Relaxed structures from a DFT study of B on C's site at the intrinsic stacking fault on (111) in SiC (F-43m)

They can include metastable forms, forms that only their symmetry keeps from distorting, and reference structures, such as a clean host or a free molecule. Many lattices were held, and may come from another functional. Learned potentials proposed many of the starting structures, and made any amorphous part.

A periodic cell with the fault and a point defect at one site (1 B, 131 C and 132 Si atoms, charge -1), relaxed in r2SCAN:
264
Lattice="9.2362 -5.3325 0 0 10.6651 0 0 0 27.6685" pbc="T T T"
C 4.619 -2.667 1.878
C 7.698 -2.667 1.878
C 0.001 0 1.877
C 3.08 0 1.877
C 6.159 0 1.877
C 1.541 2.666 1.877
C 4.62 2.666 1.878
C 7.698 2.666 1.878
C 0.001 5.332 1.877
C 3.08 5.332 1.877
C 6.159 5.332 1.878
C 1.541 7.998 1.878
Si 6.159 -3.555 2.507
Si 1.541 -0.889 2.506
Si 4.619 -0.889 2.506
Si 7.698 -0.889 2.506
Si 0.001 1.777 2.506
Si 3.08 1.777 2.506
Si 6.159 1.777 2.507
Si 1.541 4.443 2.506
Si 4.62 4.444 2.507
Si 7.698 4.444 2.506
Si 0.001 7.11 2.506
Si 3.08 7.11 2.507
C 6.158 -3.555 4.39
C 1.541 -0.889 4.389
C 4.619 -0.889 4.389
C 7.698 -0.889 4.39
C 0.001 1.777 4.39
C 3.08 1.777 4.389
C 6.159 1.777 4.39
C 1.541 4.443 4.389
C 4.62 4.444 4.39
C 7.699 4.444 4.389
C 0.001 7.109 4.39
C 3.08 7.109 4.39
Si 7.698 -4.444 5.02
Si 3.08 -1.778 5.02
Si 6.158 -1.777 5.02
Si 1.541 0.889 5.02
Si 4.62 0.889 5.02
Si 7.698 0.888 5.022
Si 0.001 3.555 5.02
Si 3.08 3.555 5.02
Si 6.16 3.555 5.02
Si 1.541 6.22 5.02
Si 4.619 6.221 5.022
Si 0.001 8.887 5.02
C 7.698 -4.443 6.901
C 3.079 -1.778 6.901
C 6.156 -1.776 6.9
C 1.54 0.889 6.901
C 4.62 0.889 6.901
C 7.698 0.888 6.904
C 0 3.555 6.901
C 3.081 3.555 6.901
C 6.161 3.556 6.9
C 1.541 6.218 6.9
C 4.619 6.221 6.904
C 0.001 8.887 6.901
Si 4.618 -2.666 7.536
Si 7.695 -2.665 7.531
Si 0.001 0 7.533
Si 3.08 0 7.534
Si 6.158 0 7.536
Si 1.541 2.666 7.533
Si 4.622 2.668 7.531
Si 7.699 2.666 7.536
Si 0.001 5.331 7.536
Si 3.08 5.331 7.536
Si 6.16 5.333 7.536
Si 1.54 7.995 7.531
C 4.617 -2.666 9.416
C 7.692 -2.663 9.406
C 0.001 0 9.41
C 3.08 0 9.41
C 6.157 0.001 9.416
C 1.54 2.666 9.41
C 4.625 2.669 9.406
C 7.7 2.667 9.416
C 0.001 5.33 9.416
C 3.08 5.331 9.416
C 6.16 5.334 9.416
C 1.54 7.992 9.406
Si 6.158 -3.553 10.048
Si 9.231 -3.552 10.04
Si 7.696 -0.89 10.048
Si 3.086 1.781 10.04
Si 6.159 1.78 10.048
Si 4.621 4.443 10.048
Si 0.003 7.108 10.048
Si 3.078 7.108 10.048
Si 1.54 9.769 10.04
Si 4.616 -0.887 10.051
Si 1.54 4.44 10.051
Si 7.701 4.445 10.051
C 6.156 -3.553 11.928
C 9.224 -3.547 11.9
C 4.615 -0.887 11.932
C 7.694 -0.888 11.928
C 3.093 1.785 11.901
C 6.161 1.78 11.928
C 1.54 4.44 11.932
C 4.622 4.445 11.928
C 7.701 4.446 11.932
C 0.001 7.107 11.928
C 3.079 7.107 11.928
C 1.54 9.761 11.901
Si 1.54 0.889 12.544
Si 7.702 -4.438 12.568
Si 6.155 -1.776 12.567
Si 9.234 -1.784 12.568
Si 4.615 0.895 12.568
Si 7.698 0.889 12.566
Si 3.083 3.548 12.568
Si 6.162 3.557 12.567
Si 1.54 6.217 12.567
Si 4.619 6.221 12.566
Si 0.008 8.888 12.568
Si 3.072 8.888 12.568
C 6.153 -1.775 14.457
C 9.217 -1.755 14.457
B 1.54 0.888 14.461
C 4.648 0.894 14.457
C 7.697 0.888 14.454
C 9.227 3.526 14.457
C 3.099 3.577 14.457
C 6.163 3.557 14.457
C 1.54 6.216 14.457
C 4.618 6.221 14.454
C 7.668 6.227 14.457
C 3.089 8.859 14.457
Si 9.22 -3.545 15.094
Si 4.61 -0.884 15.08
Si 7.691 -0.882 15.082
Si 3.096 1.787 15.094
Si 6.167 1.779 15.082
Si 9.233 1.768 15.082
Si 1.54 4.434 15.08
Si 7.706 4.448 15.08
Si 4.625 4.451 15.082
Si 3.082 7.101 15.082
Si 6.148 7.112 15.082
Si 1.54 9.756 15.095
C 6.153 -3.553 16.98
C 9.219 -3.545 17.003
C 4.615 -0.887 16.98
C 7.693 -0.886 16.98
C 3.098 1.788 17.003
C 6.163 1.779 16.98
C 1.54 4.439 16.98
C 4.623 4.447 16.98
C 7.702 4.446 16.98
C 0 7.104 16.98
C 3.08 7.104 16.98
C 1.54 9.755 17.003
Si 7.695 -4.44 17.605
Si 6.154 -1.776 17.598
Si 9.232 -1.778 17.605
Si 1.54 0.888 17.581
Si 4.621 0.893 17.605
Si 7.698 0.889 17.601
Si 3.084 3.554 17.605
Si 6.162 3.557 17.598
Si 1.54 6.217 17.598
Si 4.619 6.221 17.601
Si 0.003 8.883 17.605
Si 3.077 8.883 17.605
C 3.083 -1.781 19.497
C 6.159 -1.778 19.493
C 1.54 0.888 19.488
C 4.623 0.886 19.498
C 7.698 0.888 19.495
C 0 3.559 19.497
C 3.08 3.559 19.497
C 6.158 3.554 19.493
C 9.233 3.552 19.497
C 1.54 6.221 19.493
C 4.619 6.221 19.495
C 7.694 6.219 19.497
Si 4.62 -2.667 20.117
Si 7.698 -2.667 20.115
Si 0.002 0 20.112
Si 3.078 0 20.112
Si 6.159 -0.001 20.117
Si 1.54 2.664 20.112
Si 4.618 2.666 20.115
Si 7.696 2.666 20.117
Si 0.001 5.333 20.117
Si 3.079 5.333 20.117
Si 6.157 5.331 20.117
Si 1.54 7.999 20.115
C 4.62 -2.667 22.009
C 7.698 -2.667 22.008
C 0.001 -0.001 22.007
C 3.08 -0.001 22.007
C 6.159 -0.001 22.009
C 1.54 2.666 22.007
C 4.619 2.666 22.008
C 7.697 2.665 22.009
C 0.001 5.333 22.009
C 3.08 5.333 22.009
C 6.158 5.331 22.009
C 1.54 7.998 22.008
Si 6.159 -3.556 22.631
Si 1.54 -0.889 22.629
Si 4.619 -0.889 22.63
Si 7.698 -0.89 22.631
Si 0.001 1.777 22.629
Si 3.079 1.777 22.629
Si 6.158 1.776 22.631
Si 1.54 4.443 22.63
Si 4.619 4.443 22.631
Si 7.698 4.443 22.63
Si 0.001 7.11 22.631
Si 3.08 7.11 22.631
C 6.159 -3.556 24.521
C 1.541 -0.889 24.52
C 4.619 -0.89 24.521
C 7.698 -0.89 24.521
C 0.001 1.777 24.52
C 3.08 1.777 24.52
C 6.158 1.776 24.521
C 1.541 4.443 24.521
C 4.619 4.443 24.521
C 7.698 4.443 24.521
C 0.001 7.11 24.521
C 3.08 7.11 24.521
Si 7.698 -4.444 25.145
Si 3.08 -1.778 25.145
Si 6.159 -1.778 25.145
Si 1.54 0.888 25.145
Si 4.619 0.888 25.145
Si 7.698 0.888 25.145
Si 0.001 3.554 25.145
Si 3.08 3.554 25.145
Si 6.159 3.554 25.145
Si 1.54 6.221 25.145
Si 4.619 6.221 25.146
Si 0.001 8.887 25.145
C 7.698 -4.444 27.034
C 3.08 -1.778 27.034
C 6.159 -1.778 27.034
C 1.541 0.888 27.033
C 4.619 0.888 27.034
C 7.698 0.888 27.034
C 0.001 3.554 27.034
C 3.08 3.554 27.034
C 6.159 3.554 27.034
C 1.541 6.221 27.034
C 4.62 6.221 27.034
C 0.001 8.887 27.034
Si 4.619 -2.667 27.66
Si 7.698 -2.667 27.66
Si 0.002 0 27.66
Si 3.08 0 27.66
Si 6.159 0 27.66
Si 1.541 2.666 27.66
Si 4.62 2.666 27.66
Si 7.698 2.666 27.66
Si 0.001 5.332 27.66
Si 3.08 5.332 27.66
Si 6.159 5.332 27.66
Si 1.541 7.998 27.66

A periodic cell with the fault and a point defect at one site (1 B, 131 C and 132 Si atoms, charge -1), relaxed in r2SCAN:
264
Lattice="9.2362 -5.3325 0 0 10.6651 0 0 0 27.6685" pbc="T T T"
C 4.619 -2.667 1.879
C 7.697 -2.667 1.879
C 0 0 1.879
C 3.079 0 1.88
C 6.158 0 1.879
C 1.54 2.666 1.88
C 4.618 2.666 1.879
C 7.697 2.666 1.879
C 0 5.332 1.879
C 3.079 5.332 1.879
C 6.158 5.332 1.879
C 1.54 7.999 1.879
Si 6.158 -3.555 2.505
Si 1.54 -0.889 2.505
Si 4.618 -0.889 2.505
Si 7.697 -0.889 2.505
Si 0 1.777 2.505
Si 3.079 1.777 2.506
Si 6.158 1.777 2.505
Si 1.54 4.444 2.505
Si 4.618 4.444 2.505
Si 7.697 4.444 2.505
Si 0 7.11 2.506
Si 3.079 7.11 2.505
C 6.158 -3.555 4.391
C 1.54 -0.889 4.391
C 4.618 -0.889 4.391
C 7.697 -0.888 4.39
C 0 1.778 4.391
C 3.079 1.778 4.391
C 6.158 1.778 4.391
C 1.539 4.444 4.391
C 4.618 4.444 4.391
C 7.697 4.444 4.391
C 0 7.11 4.391
C 3.079 7.11 4.391
Si 7.697 -4.443 5.019
Si 3.079 -1.778 5.019
Si 6.157 -1.777 5.019
Si 1.539 0.889 5.02
Si 4.618 0.889 5.02
Si 7.697 0.889 5.019
Si 0 3.555 5.019
Si 3.079 3.555 5.02
Si 6.158 3.555 5.019
Si 1.539 6.221 5.019
Si 4.618 6.221 5.019
Si 0 8.888 5.019
C 7.697 -4.443 6.902
C 3.079 -1.778 6.902
C 6.157 -1.777 6.902
C 1.539 0.889 6.902
C 4.618 0.889 6.902
C 7.697 0.889 6.902
C 0 3.555 6.902
C 3.079 3.555 6.902
C 6.158 3.556 6.902
C 1.539 6.221 6.902
C 4.618 6.221 6.902
C 0 8.888 6.902
Si 4.618 -2.667 7.533
Si 7.696 -2.666 7.533
Si 0 0 7.533
Si 3.079 0 7.533
Si 6.157 0 7.533
Si 1.539 2.667 7.533
Si 4.618 2.667 7.533
Si 7.697 2.667 7.533
Si -0.001 5.333 7.533
Si 3.079 5.333 7.533
Si 6.158 5.333 7.533
Si 1.539 7.998 7.533
C 7.696 -2.665 9.413
C 0 0 9.414
C 3.079 -0.001 9.412
C 6.158 0 9.414
C 9.235 0.001 9.413
C 1.539 2.666 9.412
C 4.619 2.667 9.412
C 7.698 2.667 9.413
C 3.079 5.332 9.414
C 6.159 5.333 9.413
C 1.539 7.997 9.413
C 4.618 7.997 9.413
Si 6.158 -3.555 10.047
Si 9.235 -3.554 10.045
Si 4.618 -0.891 10.045
Si 7.697 -0.889 10.047
Si 3.079 1.777 10.045
Si 6.159 1.779 10.045
Si 1.537 4.444 10.045
Si 4.62 4.444 10.045
Si 7.697 4.444 10.047
Si 0 7.11 10.046
Si 3.079 7.11 10.047
Si 1.54 9.774 10.045
C 6.158 -3.556 11.926
C 9.233 -3.554 11.92
C 4.619 -0.893 11.921
C 7.697 -0.889 11.927
C 3.079 1.777 11.921
C 6.161 1.779 11.92
C 1.536 4.445 11.92
C 4.622 4.445 11.92
C 7.697 4.443 11.927
C 0 7.109 11.926
C 3.079 7.11 11.927
C 1.54 9.772 11.921
Si 7.697 -4.444 12.566
Si 3.079 -1.777 12.566
Si 6.158 -1.778 12.566
Si 1.535 0.885 12.557
Si 4.623 0.885 12.557
Si 7.697 0.888 12.566
Si 0.002 3.554 12.566
Si 3.079 3.56 12.556
Si 6.157 3.554 12.566
Si 1.539 6.221 12.566
Si 4.619 6.221 12.565
Si 0.001 8.887 12.566
C 1.528 0.881 14.424
C 4.631 0.881 14.424
C 3.079 3.568 14.423
C 3.079 -1.775 14.453
C 6.16 -1.78 14.451
C 7.7 0.887 14.451
C 0.003 3.552 14.453
C 6.155 3.552 14.453
C 9.235 3.553 14.451
C 1.54 6.223 14.451
C 4.619 6.223 14.451
C 7.695 6.219 14.451
Si 6.158 -3.556 15.089
Si 1.537 -0.883 15.09
Si 4.622 -0.883 15.09
Si 7.7 -0.891 15.087
Si 0.005 1.77 15.09
Si 3.079 1.776 15.068
Si 6.154 1.77 15.09
Si 1.547 4.442 15.09
Si 4.611 4.442 15.09
Si 7.694 4.441 15.087
Si 0.001 7.109 15.088
Si 3.079 7.112 15.087
C 9.208 -3.562 16.978
C 4.639 -0.912 16.978
C 7.702 -0.893 16.977
B 3.079 1.776 16.985
C 6.187 1.77 16.978
C 7.693 4.44 16.977
C 1.531 4.471 16.978
C 4.628 4.471 16.978
C 0.001 7.108 16.978
C 3.08 7.114 16.977
C 6.158 7.108 16.978
C 1.52 9.753 16.978
Si 3.079 -1.769 17.595
Si 6.165 -1.785 17.6
Si 1.524 0.878 17.615
Si 4.635 0.878 17.615
Si 7.706 0.885 17.6
Si 0.009 3.549 17.595
Si 6.15 3.549 17.595
Si 9.23 3.547 17.6
Si 3.079 3.572 17.615
Si 1.539 6.229 17.6
Si 4.621 6.229 17.6
Si 7.689 6.217 17.6
C 3.08 -1.775 19.49
C 6.163 -1.781 19.493
C 1.522 0.877 19.52
C 4.637 0.877 19.52
C 7.702 0.884 19.493
C 0.004 3.552 19.49
C 3.08 3.575 19.52
C 6.155 3.552 19.489
C 9.232 3.552 19.493
C 1.541 6.225 19.493
C 4.618 6.225 19.493
C 7.694 6.216 19.493
Si 4.619 -2.664 20.113
Si 7.701 -2.67 20.113
Si 3.08 0.004 20.114
Si 6.164 -0.005 20.125
Si 1.545 2.662 20.114
Si 4.614 2.662 20.114
Si 7.694 2.662 20.113
Si 0.005 5.33 20.113
Si 3.08 5.337 20.125
Si 6.155 5.329 20.113
Si 9.232 5.328 20.125
Si 1.54 8.001 20.113
C 4.619 -2.665 22.008
C 7.7 -2.669 22.008
C 3.08 -0.002 22.012
C 6.166 -0.006 22.018
C 1.54 2.665 22.012
C 4.62 2.665 22.012
C 7.696 2.663 22.008
C 0.003 5.33 22.008
C 3.08 5.339 22.018
C 6.156 5.33 22.008
C 9.23 5.327 22.018
C 1.54 8 22.008
Si 6.158 -3.557 22.627
Si 1.539 -0.889 22.631
Si 4.62 -0.889 22.631
Si 7.702 -0.892 22.633
Si 0.002 1.774 22.631
Si 3.08 1.776 22.63
Si 6.158 1.774 22.631
Si 1.542 4.442 22.631
Si 4.617 4.443 22.631
Si 7.694 4.44 22.633
Si 0.001 7.109 22.627
Si 3.08 7.113 22.633
C 6.158 -3.556 24.521
C 1.54 -0.89 24.524
C 4.62 -0.89 24.524
C 7.7 -0.892 24.525
C 0.001 1.776 24.524
C 3.08 1.776 24.524
C 6.159 1.776 24.524
C 1.54 4.443 24.524
C 4.619 4.443 24.524
C 7.695 4.441 24.525
C 0.001 7.109 24.521
C 3.08 7.112 24.525
Si 3.08 -1.777 25.147
Si 6.159 -1.779 25.145
Si 1.54 0.888 25.145
Si 4.619 0.887 25.145
Si 7.698 0.887 25.145
Si 0.002 3.553 25.147
Si 3.08 3.554 25.145
Si 6.157 3.553 25.147
Si 1.54 6.221 25.145
Si 4.619 6.221 25.145
Si 7.697 6.22 25.145
Si 0 8.886 25.145
C 7.697 -4.445 27.035
C 3.079 -1.778 27.036
C 6.158 -1.779 27.035
C 1.54 0.888 27.036
C 4.619 0.888 27.036
C 7.698 0.888 27.035
C 0.001 3.554 27.036
C 3.079 3.554 27.036
C 6.158 3.554 27.036
C 1.54 6.221 27.035
C 4.619 6.221 27.035
C 0 8.887 27.035
Si 4.619 -2.667 27.66
Si 7.698 -2.667 27.66
Si 0 -0.001 27.659
Si 3.079 0 27.66
Si 6.158 -0.001 27.659
Si 1.54 2.665 27.66
Si 4.619 2.665 27.66
Si 7.697 2.665 27.66
Si 0.001 5.332 27.66
Si 3.079 5.332 27.659
Si 6.158 5.332 27.66
Si 1.54 7.998 27.66

A periodic cell with the fault and a point defect at one site (1 B, 131 C and 132 Si atoms, charge -1), relaxed in r2SCAN:
264
Lattice="9.2362 -5.3325 0 0 10.6651 0 0 0 27.6685" pbc="T T T"
C 4.618 -2.666 1.876
C 7.697 -2.666 1.876
C 0.001 0 1.875
C 3.079 0 1.875
C 6.157 0 1.875
C 1.54 2.666 1.876
C 4.619 2.666 1.875
C 7.697 2.667 1.876
C 0 5.332 1.876
C 3.079 5.332 1.875
C 6.158 5.333 1.876
C 1.54 7.998 1.876
Si 6.158 -3.555 2.508
Si 1.54 -0.889 2.506
Si 4.618 -0.888 2.507
Si 7.696 -0.888 2.506
Si 0 1.777 2.507
Si 3.079 1.778 2.507
Si 6.158 1.778 2.507
Si 1.54 4.444 2.507
Si 4.619 4.444 2.506
Si 7.698 4.444 2.507
Si 0 7.11 2.508
Si 3.079 7.109 2.506
C 6.158 -3.555 4.39
C 1.54 -0.889 4.387
C 4.618 -0.889 4.388
C 7.695 -0.888 4.386
C 0 1.778 4.388
C 3.079 1.778 4.388
C 6.158 1.778 4.388
C 1.539 4.444 4.388
C 4.619 4.444 4.387
C 7.699 4.445 4.387
C 0 7.11 4.39
C 3.079 7.108 4.387
Si 7.698 -4.443 5.023
Si 6.157 -1.777 5.022
Si 9.234 -1.776 5.018
Si 1.539 0.889 5.021
Si 4.619 0.889 5.021
Si 7.696 0.889 5.022
Si 3.079 3.556 5.021
Si 6.161 3.557 5.019
Si 1.54 6.22 5.023
Si 4.618 6.221 5.022
Si 0.001 8.888 5.022
Si 3.079 8.885 5.019
C 7.698 -4.443 6.903
C 6.156 -1.777 6.903
C 9.231 -1.774 6.893
C 1.539 0.889 6.899
C 4.619 0.889 6.899
C 7.696 0.89 6.903
C 3.079 3.556 6.898
C 6.163 3.558 6.894
C 1.539 6.22 6.903
C 4.619 6.22 6.903
C 0.002 8.888 6.903
C 3.079 8.881 6.894
Si 7.697 -2.664 7.536
Si 0.003 0.001 7.539
Si 3.079 -0.007 7.529
Si 6.155 0.001 7.538
Si 9.235 0 7.536
Si 1.533 2.67 7.529
Si 4.625 2.67 7.53
Si 7.697 2.668 7.536
Si 3.079 5.33 7.538
Si 6.16 5.332 7.536
Si 1.541 7.998 7.536
Si 4.617 7.997 7.536
C 7.695 -2.664 9.417
C 0.002 0.001 9.42
C 3.079 -0.016 9.391
C 6.156 0.001 9.419
C 9.234 0.001 9.417
C 1.526 2.674 9.391
C 4.632 2.674 9.391
C 7.699 2.668 9.417
C 3.079 5.331 9.42
C 6.16 5.334 9.417
C 1.54 7.996 9.417
C 4.618 7.996 9.417
Si 6.158 -3.555 10.049
Si 3.079 1.778 10.027
Si 0 7.11 10.049
Si 1.545 -0.888 10.052
Si 4.613 -0.887 10.052
Si 7.695 -0.888 10.05
Si 0.004 1.782 10.052
Si 6.153 1.782 10.052
Si 1.538 4.439 10.052
Si 4.62 4.439 10.052
Si 7.699 4.445 10.05
Si 3.079 7.108 10.05
C 6.157 -3.555 11.933
C 9.206 -3.558 11.935
C 4.635 -0.914 11.935
C 7.699 -0.89 11.935
B 3.078 1.777 11.935
C 6.187 1.775 11.935
C 7.695 4.443 11.935
C 1.526 4.471 11.935
C 4.631 4.471 11.935
C 0 7.111 11.933
C 3.078 7.112 11.935
C 1.523 9.751 11.935
Si 3.079 -1.772 12.561
Si 6.162 -1.785 12.56
Si 1.521 0.878 12.569
Si 4.636 0.878 12.568
Si 7.706 0.888 12.56
Si 9.232 3.548 12.56
Si 0.005 3.552 12.561
Si 3.078 3.576 12.569
Si 6.152 3.552 12.561
Si 1.535 6.229 12.56
Si 4.622 6.229 12.56
Si 7.688 6.221 12.561
C 3.079 -1.775 14.46
C 6.161 -1.78 14.458
C 1.522 0.878 14.48
C 4.636 0.878 14.479
C 7.701 0.888 14.458
C 0.003 3.554 14.46
C 3.079 3.575 14.48
C 6.155 3.553 14.459
C 9.233 3.552 14.458
C 1.538 6.226 14.458
C 4.619 6.226 14.458
C 7.693 6.22 14.459
Si 6.158 -3.555 15.083
Si 9.235 -3.559 15.088
Si 4.622 -0.888 15.087
Si 7.699 -0.89 15.081
Si 3.079 1.777 15.062
Si 6.159 1.774 15.087
Si 1.542 4.447 15.087
Si 4.615 4.447 15.087
Si 7.694 4.442 15.081
Si 0 7.11 15.084
Si 3.079 7.112 15.081
Si 1.536 9.777 15.088
C 6.158 -3.556 16.981
C 9.233 -3.553 16.986
C 4.618 -0.894 16.986
C 7.696 -0.888 16.981
C 3.079 1.777 16.974
C 6.162 1.78 16.986
C 1.536 4.445 16.985
C 4.622 4.446 16.986
C 7.698 4.444 16.981
C 0 7.11 16.982
C 3.079 7.108 16.98
C 1.54 9.772 16.986
Si 7.697 -4.443 17.602
Si 6.158 -1.778 17.602
Si 9.235 -1.777 17.603
Si 1.541 0.889 17.596
Si 4.617 0.889 17.596
Si 7.698 0.889 17.602
Si 3.079 3.553 17.596
Si 6.16 3.556 17.603
Si 1.539 6.221 17.602
Si 4.619 6.221 17.602
Si 0.001 8.887 17.602
Si 3.079 8.885 17.603
C 6.159 -1.778 19.493
C 1.54 0.888 19.491
C 4.618 0.889 19.49
C 7.698 0.888 19.493
C 0 3.555 19.494
C 3.079 3.555 19.49
C 6.158 3.555 19.494
C 1.54 6.222 19.493
C 4.618 6.222 19.493
C 7.696 6.22 19.493
C -0.001 8.887 19.493
C 3.079 8.886 19.494
Si 4.618 -2.666 20.116
Si 7.697 -2.667 20.116
Si 0 0 20.115
Si 3.079 0 20.114
Si 6.157 0 20.114
Si 1.54 2.666 20.114
Si 4.618 2.666 20.114
Si 7.697 2.666 20.116
Si 0.001 5.332 20.116
Si 3.079 5.332 20.114
Si 6.157 5.332 20.116
Si 1.539 7.999 20.116
C 4.619 -2.666 22.006
C 7.697 -2.667 22.007
C 0 0 22.006
C 3.079 0 22.005
C 6.158 0 22.005
C 1.54 2.666 22.005
C 4.618 2.666 22.005
C 7.697 2.666 22.007
C 0 5.332 22.006
C 3.079 5.332 22.006
C 6.158 5.333 22.007
C 1.539 7.999 22.007
Si 6.158 -3.555 22.631
Si 1.54 -0.889 22.63
Si 4.618 -0.889 22.63
Si 7.697 -0.889 22.63
Si 0 1.777 22.63
Si 3.079 1.777 22.629
Si 6.157 1.777 22.63
Si 1.54 4.443 22.63
Si 4.618 4.443 22.63
Si 7.697 4.443 22.63
Si 0 7.11 22.631
Si 3.079 7.11 22.63
C 6.158 -3.555 24.519
C 1.539 -0.889 24.518
C 4.618 -0.889 24.518
C 7.697 -0.889 24.518
C 0 1.777 24.518
C 3.079 1.777 24.517
C 6.158 1.777 24.518
C 1.54 4.443 24.518
C 4.618 4.444 24.518
C 7.697 4.444 24.518
C 0 7.11 24.519
C 3.079 7.11 24.518
Si 7.697 -4.444 25.145
Si 3.079 -1.778 25.145
Si 6.158 -1.778 25.145
Si 1.54 0.889 25.145
Si 4.618 0.889 25.145
Si 7.697 0.889 25.145
Si 0 3.555 25.145
Si 3.079 3.555 25.145
Si 6.158 3.555 25.145
Si 1.54 6.221 25.145
Si 4.618 6.221 25.145
Si 0 8.887 25.146
C 7.698 -4.444 27.032
C 3.079 -1.778 27.031
C 6.158 -1.778 27.032
C 1.54 0.889 27.031
C 4.618 0.889 27.031
C 7.697 0.889 27.032
C 0 3.555 27.032
C 3.079 3.555 27.031
C 6.158 3.555 27.031
C 1.54 6.221 27.031
C 4.619 6.221 27.032
C 0 8.888 27.032
Si 4.618 -2.666 27.661
Si 7.697 -2.666 27.66
Si 0.001 0 27.66
Si 3.079 0 27.66
Si 6.157 0 27.66
Si 1.54 2.666 27.66
Si 4.618 2.666 27.66
Si 7.697 2.666 27.661
Si 0 5.333 27.66
Si 3.079 5.332 27.66
Si 6.158 5.333 27.66
Si 1.54 7.998 27.66
